Relaxed crystal structures

Na3Sc(BO3)2 (P-3), relaxed in r2SCAN:
{"group": "P-3", "cell": {"a": 5.173, "c": 5.958}, "sites": [["Sc", "1a", 0, 0, 0], ["Na", "1b", 0, 0, 0.5], ["Na", "2d", "1/3", "2/3", 0.7407], ["B", "2d", "1/3", "2/3", 0.2169], ["O", "6g", 0.2358, 0.3654, 0.218]]}

Na3Sc(BO3)2 (P-3m1), relaxed in r2SCAN:
{"group": "P-3m1", "cell": {"a": 5.206, "c": 5.992}, "sites": [["Na", "1a", 0, 0, 0], ["Na", "2d", "1/3", "2/3", 0.2524], ["Sc", "1b", 0, 0, 0.5], ["B", "2d", "1/3", "2/3", 0.7187], ["O", "6i", 0.1811, 0.8189, 0.7187]]}

Li3Sc(BO3)2 (P-3), relaxed in r2SCAN:
{"group": "P-3", "cell": {"a": 4.842, "c": 5.587}, "sites": [["Sc", "1a", 0, 0, 0], ["Li", "1b", 0, 0, 0.5], ["Li", "2d", "1/3", "2/3", 0.7073], ["B", "2d", "1/3", "2/3", 0.2369], ["O", "6g", 0.2966, 0.3654, 0.2403]]}

Li3Sc(BO3)2 (P312), relaxed in r2SCAN:
{"group": "P312", "cell": {"a": 4.816, "c": 5.723}, "sites": [["Sc", "1a", 0, 0, 0], ["Li", "1b", 0, 0, 0.5], ["Li", "2i", "2/3", "1/3", 0.2646], ["B", "2h", "1/3", "2/3", 0.2404], ["O", "6l", 0.2989, 0.3642, 0.2381]]}

Li3Sc(BO3)2 (C2), relaxed in r2SCAN:
{"group": "C2", "cell": {"a": 4.887, "b": 8.305, "c": 5.707, "beta": 102.77}, "sites": [["Li", "2a", 0, 0, 0], ["Li", "4c", 0.0653, 0.6326, 0.7917], ["Sc", "2b", 0, 0.962, 0.5], ["B", "4c", 0.0572, 0.294, 0.746], ["O", "4c", 0.1768, 0.1414, 0.774], ["O", "4c", 0.2207, 0.429, 0.7396], ["O", "4c", 0.2284, 0.3063, 0.2832]]}

Li3Sc(BO3)2 (P1), relaxed in r2SCAN:
{"group": "P1", "cell": {"a": 4.876, "b": 4.833, "c": 5.602, "alpha": 86.19, "beta": 82.14, "gamma": 119.86}, "sites": [["Sc", "1a", 0, 0, 0], ["Li", "1a", 1.0331, 0.0424, 0.5186], ["Li", "1a", 0.6144, 0.2859, 0.3071], ["Li", "1a", 0.3983, 0.7209, 0.6725], ["B", "1a", 0.294, 0.6262, 0.2286], ["B", "1a", 0.7134, 0.379, 0.7477], ["O", "1a", 0.2666, 0.3284, 0.2212], ["O", "1a", 0.5834, 0.8849, 0.2566], ["O", "1a", 0.0337, 0.6608, 0.2176], ["O", "1a", 0.7463, 0.6769, 0.7648], ["O", "1a", 0.4194, 0.1255, 0.7176], ["O", "1a", 0.9708, 0.3341, 0.7517]]}

Na3Sc(BO3)2 (P312), relaxed in r2SCAN:
{"group": "P312", "cell": {"a": 5.088, "c": 6.276}, "sites": [["Na", "1a", 0, 0, 0], ["Na", "2h", "1/3", "2/3", 0.2469], ["Sc", "1b", 0, 0, 0.5], ["B", "2i", "2/3", "1/3", 0.283], ["O", "6l", 0.3622, 0.1157, 0.7178]]}

Li3Sc(BO3)2 (C2), relaxed in PBEsol:
{"group": "C2", "cell": {"a": 4.886, "b": 8.308, "c": 5.703, "beta": 102.09}, "sites": [["Li", "2a", 0, 0, 0], ["Li", "4c", 0.0601, 0.6343, 0.7844], ["Sc", "2b", 0, 0.9646, 0.5], ["B", "4c", 0.0541, 0.2963, 0.7436], ["O", "4c", 0.1724, 0.1431, 0.7694], ["O", "4c", 0.2196, 0.4313, 0.7385], ["O", "4c", 0.2316, 0.3099, 0.2833]]}

Li3Sc(BO3)2 (P-1), relaxed in PBEsol:
{"group": "P-1", "cell": {"a": 4.834, "b": 4.855, "c": 5.566, "alpha": 80.08, "beta": 86.96, "gamma": 60.39}, "sites": [["Li", "1a", 0, 0, 0], ["Li", "2i", 0.3247, 0.3822, 0.191], ["Sc", "1b", 0, 0, 0.5], ["B", "2i", 0.3355, 0.298, 0.7395], ["O", "2i", 0.0685, 0.2647, 0.7282], ["O", "2i", 0.2975, 0.5942, 0.7646], ["O", "2i", 0.3635, 0.9621, 0.2639]]}

Li3Sc(BO3)2 (P1), relaxed in HSE06:
{"group": "P1", "cell": {"a": 4.871, "b": 4.829, "c": 5.662, "alpha": 85.81, "beta": 82.25, "gamma": 119.85}, "sites": [["Sc", "1a", 0, 0, 0], ["Li", "1a", 0.0483, 0.0617, 0.5269], ["Li", "1a", 0.6156, 0.2833, 0.2979], ["Li", "1a", 0.4015, 0.7256, 0.6745], ["B", "1a", 0.2923, 0.623, 0.2221], ["B", "1a", 0.718, 0.3843, 0.7444], ["O", "1a", 0.2647, 0.3243, 0.2206], ["O", "1a", 0.5808, 0.8834, 0.2459], ["O", "1a", 0.0321, 0.6548, 0.2068], ["O", "1a", 0.7524, 0.6826, 0.7609], ["O", "1a", 0.4235, 0.1311, 0.7167], ["O", "1a", 0.9745, 0.3382, 0.7494]]}
